Relaxed structures from a DFT study of NH2 adsorbed on amorphous SiO2 with 4.1 Si-CH3 per nm²

They can include metastable forms and reference structures, such as a clean host or a free molecule. Learned potentials proposed many of the starting structures, and made any amorphous part.

A slab (C6H26NO54Si29, net moment 1 μB), relaxed in r2SCAN+rVV10 with the first 34 atoms held:
116
Lattice="12.0481 0 0 -0.1842 12.0409 0 0 0 28" pbc="T T F"
H 6.495 8.504 5
H 1.397 2.37 5.221
H 5.891 4.253 5.189
H 11.44 11.547 5.236
O 0.269 11.591 5.618
O 0.771 2.226 5.933
O 8.161 3.645 6.092
H 10.633 4.226 6.212
Si 6.606 3.958 6.436
Si 6.571 8.685 6.449
Si 0.771 0.764 6.654
O 7.192 10.182 6.744
H 2.94 4.14 6.884
Si 9.444 3.98 7.027
O 5.941 2.668 7.147
O 7.549 7.546 7.092
O 5.076 8.57 7.086
O 2.237 0.405 7.21
O 6.488 5.182 7.481
O 9.145 0.083 7.704
O 11.695 0.874 7.784
O 9.067 5.368 7.81
O 3.884 10.753 7.875
O 9.703 2.679 7.951
Si 7.654 6.183 7.968
Si 7.948 10.878 8
Si 3.326 0.06 8.346
Si 10.2 1.178 8.301
Si 4.285 9.267 8.312
O 8.806 9.659 8.647
O 2.967 8.441 8.835
O 6.863 11.426 9.101
O 5.329 9.28 9.562
O 2.308 11.819 9.685
Si 2.968 4.27 8.337
O 2.835 5.854 8.533
O 4.455 1.177 8.656
Si 5.344 2.528 8.661
O 4.368 3.771 8.97
O 1.796 3.479 9.141
O 7.387 6.421 9.549
Si 2.911 7.029 9.606
O 6.487 2.62 9.817
O 10.283 1.065 9.906
Si 9.192 9.506 10.209
O 11.683 3.201 10.502
O 1.587 6.983 10.511
O 4.294 6.953 10.457
O 10.64 10.128 10.462
Si 1.249 3.24 10.649
O 9.094 7.986 10.694
Si 7.053 11.456 10.717
O 8.976 3.151 10.786
Si 10.385 2.335 10.914
Si 5.06 8.334 10.881
Si 7.539 2.421 11.034
Si 7.792 7.066 10.977
Si 1.977 0.233 11.143
O 7.858 0.841 11.117
O 8.13 10.332 11.098
O 1.924 1.875 11.253
O 11.336 5.813 11.387
O 0.292 11.79 11.421
O 6.494 7.931 11.504
O 1.563 4.556 11.589
Si 0.901 6.057 11.638
O 5.787 11.224 11.701
O 4.005 9.087 11.842
Si 11.304 10.639 11.838
O 8.214 6.057 12.143
O 2.705 11.471 12.215
O 10.652 1.847 12.418
O -0.055 9.317 12.444
O 7.038 2.8 12.535
Si 3.295 10.106 12.883
O 10.25 11.302 12.89
O 1.034 6.916 13.004
Si 5.84 11.217 13.364
Si 10.214 0.759 13.536
H 9.241 3.668 13.504
H 10.699 4.639 13.547
Si 0.791 8.458 13.513
Si 8.726 6.06 13.708
H 7.061 9.146 13.66
O 2.19 9.252 13.698
H 8.176 10.5 13.744
O 6.085 0.713 13.859
O 8.662 1.067 13.91
Si 7.229 1.862 13.885
O 4.434 10.605 13.903
C 9.709 4.519 13.99
O 9.734 7.331 14.031
C 7.183 10.164 14.032
H 6.458 5.49 14.476
H 6.76 7.22 14.608
H 0.271 0.767 14.779
C 7.205 6.234 14.756
O -0.011 8.371 14.897
C 11.267 0.917 15.033
H 9.832 4.295 15.051
H 7.088 10.143 15.12
C 6.984 2.825 15.427
H 5.992 3.28 15.436
Si 10.552 7.825 15.365
H 11.164 1.904 15.485
H 9.111 9.69 15.528
H 7.721 3.608 15.581
H 10.997 0.166 15.778
H 7.416 6.129 15.822
N 9.623 9.041 16.106
H 11.555 5.723 16.174
H 7.037 2.131 16.268
C 10.886 6.478 16.589
H 9.972 5.99 16.93
H 9.949 9.486 16.949
H 11.38 6.903 17.467

A slab (C6H26NO54Si29, net moment 1 μB), relaxed in r2SCAN+rVV10 with the first 34 atoms held:
116
Lattice="12.0481 0 0 -0.1842 12.0409 0 0 0 28" pbc="T T F"
H 6.495 8.504 5
H 1.397 2.37 5.221
H 5.891 4.253 5.189
H 11.44 11.547 5.236
O 0.269 11.591 5.618
O 0.771 2.226 5.933
O 8.161 3.645 6.092
H 10.633 4.226 6.212
Si 6.606 3.958 6.436
Si 6.571 8.685 6.449
Si 0.771 0.764 6.654
O 7.192 10.182 6.744
H 2.94 4.14 6.884
Si 9.444 3.98 7.027
O 5.941 2.668 7.147
O 7.549 7.546 7.092
O 5.076 8.57 7.086
O 2.237 0.405 7.21
O 6.488 5.182 7.481
O 9.145 0.083 7.704
O 11.695 0.874 7.784
O 9.067 5.368 7.81
O 3.884 10.753 7.875
O 9.703 2.679 7.951
Si 7.654 6.183 7.968
Si 7.948 10.878 8
Si 3.326 0.06 8.346
Si 10.2 1.178 8.301
Si 4.285 9.267 8.312
O 8.806 9.659 8.647
O 2.967 8.441 8.835
O 6.863 11.426 9.101
O 5.329 9.28 9.562
O 2.308 11.819 9.685
Si 2.997 4.305 8.334
O 2.992 5.898 8.48
O 4.467 1.167 8.658
Si 5.356 2.518 8.665
O 4.367 3.746 8.99
O 1.78 3.625 9.167
O 7.33 6.452 9.529
Si 2.846 7.031 9.593
O 6.513 2.623 9.811
O 10.338 1.088 9.901
Si 9.223 9.486 10.205
O 1.42 6.814 10.335
O 10.699 10.056 10.443
O 11.714 3.269 10.584
O 4.149 7.026 10.581
Si 1.283 3.34 10.686
O 9.046 7.973 10.713
Si 7.105 11.455 10.711
O 9.02 3.144 10.811
Si 10.441 2.335 10.933
Si 4.982 8.4 10.917
Si 7.578 2.405 11.017
Si 7.708 7.087 10.966
Si 2.027 0.32 11.132
O 7.932 0.838 11.056
O 8.198 10.351 11.094
O 1.988 1.958 11.215
O 0.338 11.866 11.359
O 6.423 7.957 11.511
O 1.666 4.597 11.674
O 5.882 11.228 11.74
Si 1.174 6.159 11.808
O 3.968 9.251 11.844
Si 11.452 10.621 11.755
H 4.728 4.984 11.94
O 8.06 5.993 12.076
O 0.328 9.372 12.201
O 2.798 11.666 12.246
O 10.727 1.78 12.41
O 11.726 6.197 12.442
O 7.047 2.722 12.52
H 4.357 3.516 12.487
N 4.605 4.457 12.813
O 1.955 7.214 12.787
Si 3.384 10.308 12.932
O 10.406 11.209 12.865
H 10.38 4.322 13.176
H 8.899 3.459 13.296
Si 1.163 8.555 13.325
Si 5.994 11.199 13.403
Si 10.306 0.666 13.51
Si 8.559 5.854 13.637
H 7.11 9.088 13.706
H 8.318 10.36 13.707
C 9.461 4.249 13.759
O 6.194 0.684 13.917
O 8.744 0.984 13.851
Si 7.332 1.824 13.891
O 2.267 9.587 13.863
O 4.569 10.657 13.943
Si 11.326 6.646 14.002
O 9.736 6.961 13.993
C 7.318 10.104 14.043
O 0.065 8.038 14.387
H 6.272 5.508 14.46
H 6.783 7.182 14.649
C 7.113 6.145 14.741
H 0.339 0.723 14.794
H 9.723 3.965 14.776
H 11.972 4.385 14.848
C 11.326 0.835 15.028
H 7.292 10.113 15.136
C 11.957 5.406 15.225
C 7.078 2.783 15.435
H 6.095 3.257 15.387
H 11.181 1.809 15.497
H 0.933 5.685 15.482
H 7.815 3.546 15.658
H 11.065 0.065 15.757
H 7.357 5.97 15.791
H 11.374 5.423 16.148
H 7.06 2.067 16.259

A slab (C6H26NO54Si29, net moment 1 μB), relaxed in r2SCAN+rVV10 with the first 34 atoms held:
116
Lattice="12.0481 0 0 -0.1842 12.0409 0 0 0 28" pbc="T T F"
H 6.495 8.504 5
H 1.397 2.37 5.221
H 5.891 4.253 5.189
H 11.44 11.547 5.236
O 0.269 11.591 5.618
O 0.771 2.226 5.933
O 8.161 3.645 6.092
H 10.633 4.226 6.212
Si 6.606 3.958 6.436
Si 6.571 8.685 6.449
Si 0.771 0.764 6.654
O 7.192 10.182 6.744
H 2.94 4.14 6.884
Si 9.444 3.98 7.027
O 5.941 2.668 7.147
O 7.549 7.546 7.092
O 5.076 8.57 7.086
O 2.237 0.405 7.21
O 6.488 5.182 7.481
O 9.145 0.083 7.704
O 11.695 0.874 7.784
O 9.067 5.368 7.81
O 3.884 10.753 7.875
O 9.703 2.679 7.951
Si 7.654 6.183 7.968
Si 7.948 10.878 8
Si 3.326 0.06 8.346
Si 10.2 1.178 8.301
Si 4.285 9.267 8.312
O 8.806 9.659 8.647
O 2.967 8.441 8.835
O 6.863 11.426 9.101
O 5.329 9.28 9.562
O 2.308 11.819 9.685
Si 2.993 4.307 8.334
O 2.99 5.902 8.475
O 4.469 1.164 8.658
Si 5.353 2.519 8.664
O 4.36 3.743 8.985
O 1.771 3.638 9.169
O 7.335 6.456 9.528
Si 2.852 7.03 9.593
O 6.513 2.628 9.807
O 10.332 1.088 9.902
Si 9.225 9.49 10.204
O 1.426 6.813 10.339
O 10.704 10.055 10.442
O 11.712 3.267 10.595
O 4.153 7.025 10.577
Si 1.284 3.341 10.688
O 9.046 7.979 10.717
Si 7.103 11.457 10.711
O 9.015 3.143 10.821
Si 10.437 2.335 10.933
Si 4.986 8.394 10.914
Si 7.566 2.414 11.022
Si 7.71 7.088 10.965
Si 2.03 0.321 11.131
O 7.915 0.845 11.067
O 8.209 10.365 11.093
O 1.986 1.956 11.2
O 0.341 11.864 11.364
O 6.428 7.96 11.512
O 1.662 4.593 11.684
O 5.883 11.216 11.742
Si 1.175 6.155 11.808
O 3.971 9.241 11.847
Si 11.468 10.61 11.751
O 8.071 5.99 12.07
O 0.345 9.361 12.188
O 2.799 11.659 12.242
O 10.72 1.763 12.41
O 11.725 6.204 12.44
O 7.036 2.739 12.527
O 1.959 7.202 12.798
Si 3.388 10.302 12.926
O 10.417 11.184 12.877
H 10.393 4.309 13.18
H 8.911 3.446 13.296
Si 1.167 8.547 13.324
Si 5.99 11.197 13.405
Si 10.279 0.644 13.497
Si 8.57 5.843 13.628
H 7.092 9.086 13.734
H 8.312 10.345 13.708
O 8.722 0.973 13.841
H 1.322 1.818 13.834
C 9.471 4.238 13.759
O 6.177 0.686 13.911
Si 7.311 1.827 13.889
O 2.268 9.585 13.862
O 4.565 10.654 13.944
Si 11.327 6.647 14.003
O 9.735 6.954 13.998
C 7.312 10.106 14.055
O 0.062 8.043 14.383
H 6.296 5.44 14.457
H 2.877 1.493 14.609
H 6.739 7.138 14.594
C 7.109 6.119 14.72
C 1.807 1.591 14.795
H 9.73 3.956 14.778
H 11.975 4.386 14.851
H 1.391 11.596 14.953
H 7.294 10.132 15.147
C -0.084 5.408 15.223
H 1.665 2.454 15.45
H 0.313 0.4 15.542
N 1.325 0.389 15.47
C 7.089 2.76 15.454
H 6.072 3.154 15.49
H 0.942 5.687 15.474
H 7.781 3.573 15.637
H 7.347 5.983 15.777
H 11.388 5.43 16.151
H 7.183 2.037 16.269

A slab (C6H26NO54Si29, net moment 1 μB), relaxed in r2SCAN+rVV10 with the first 34 atoms held:
116
Lattice="12.0481 0 0 -0.1842 12.0409 0 0 0 28" pbc="T T F"
H 6.5 8.5 5
H 1.4 2.37 5.22
H 5.89 4.25 5.19
H 11.44 11.55 5.24
O 0.27 11.59 5.62
O 0.77 2.23 5.93
O 8.16 3.64 6.09
H 10.63 4.23 6.21
Si 6.61 3.96 6.44
Si 6.57 8.68 6.45
Si 0.77 0.76 6.65
O 7.19 10.18 6.74
H 2.94 4.14 6.88
Si 9.44 3.98 7.03
O 7.55 7.55 7.09
O 5.08 8.57 7.09
O 2.24 0.4 7.21
O 5.94 2.67 7.15
O 6.49 5.18 7.48
O 9.14 0.08 7.7
O 11.7 0.87 7.78
O 9.07 5.37 7.81
O 3.88 10.75 7.88
O 9.7 2.68 7.95
Si 7.65 6.18 7.97
Si 7.95 10.88 8
Si 10.2 1.18 8.3
Si 4.28 9.27 8.31
Si 3.33 0.06 8.35
O 8.81 9.66 8.65
O 2.97 8.44 8.84
O 6.86 11.43 9.1
O 5.33 9.28 9.56
O 2.31 11.82 9.68
Si 2.996 4.305 8.331
O 2.997 5.9 8.475
O 4.475 1.161 8.663
Si 5.357 2.518 8.669
O 4.362 3.741 8.986
O 1.775 3.635 9.167
O 7.329 6.452 9.529
Si 2.851 7.027 9.593
O 6.513 2.627 9.817
O 10.333 1.086 9.899
Si 9.223 9.485 10.207
O 1.42 6.812 10.33
O 10.701 10.049 10.441
O 11.709 3.269 10.582
O 4.146 7.026 10.585
Si 1.28 3.342 10.684
O 9.042 7.974 10.718
Si 7.102 11.455 10.71
O 9.017 3.14 10.821
Si 10.44 2.332 10.934
Si 4.984 8.397 10.911
Si 7.57 2.407 11.029
Si 7.707 7.084 10.967
Si 2.028 0.323 11.126
O 7.921 0.839 11.065
O 8.201 10.355 11.094
O 1.979 1.957 11.207
O 0.34 11.863 11.352
O 6.422 7.955 11.515
O 1.654 4.597 11.679
Si 11.46 10.615 11.749
O 5.882 11.217 11.744
Si 1.165 6.158 11.8
O 3.971 9.245 11.847
O 8.067 5.988 12.075
O 0.344 9.369 12.186
O 2.8 11.668 12.24
O 10.734 1.769 12.406
O 11.718 6.211 12.435
O 7.052 2.721 12.539
O 1.952 7.209 12.784
Si 3.384 10.311 12.924
O 10.418 11.196 12.866
H 10.405 4.312 13.171
H 8.93 3.436 13.303
Si 1.162 8.556 13.322
Si 5.999 11.185 13.404
Si 10.319 0.654 13.507
Si 8.576 5.836 13.628
H 7.105 9.064 13.704
H 8.317 10.333 13.71
O 8.756 0.965 13.847
C 9.487 4.237 13.755
O 6.209 0.665 13.928
Si 7.346 1.805 13.896
O 2.271 9.587 13.859
O 4.569 10.647 13.944
Si 11.33 6.65 14.002
O 9.736 6.951 14.003
C 7.315 10.08 14.044
H 4.041 7.074 14.113
O 0.057 8.05 14.378
H 6.3 5.434 14.471
H 6.759 7.129 14.61
C 7.12 6.105 14.73
H 0.354 0.715 14.787
H 9.753 3.967 14.775
H -0.036 4.396 14.837
C 11.341 0.827 15.022
N 4.007 7.274 15.12
H 7.291 10.088 15.137
C -0.06 5.417 15.215
H 4.349 8.242 15.173
H 11.198 1.803 15.489
C 7.123 2.743 15.46
H 6.112 3.154 15.491
H 0.962 5.712 15.465
H 7.825 3.548 15.646
H 11.082 0.059 15.754
H 7.358 5.964 15.786
H 11.413 5.425 16.144
H 7.203 2.021 16.277
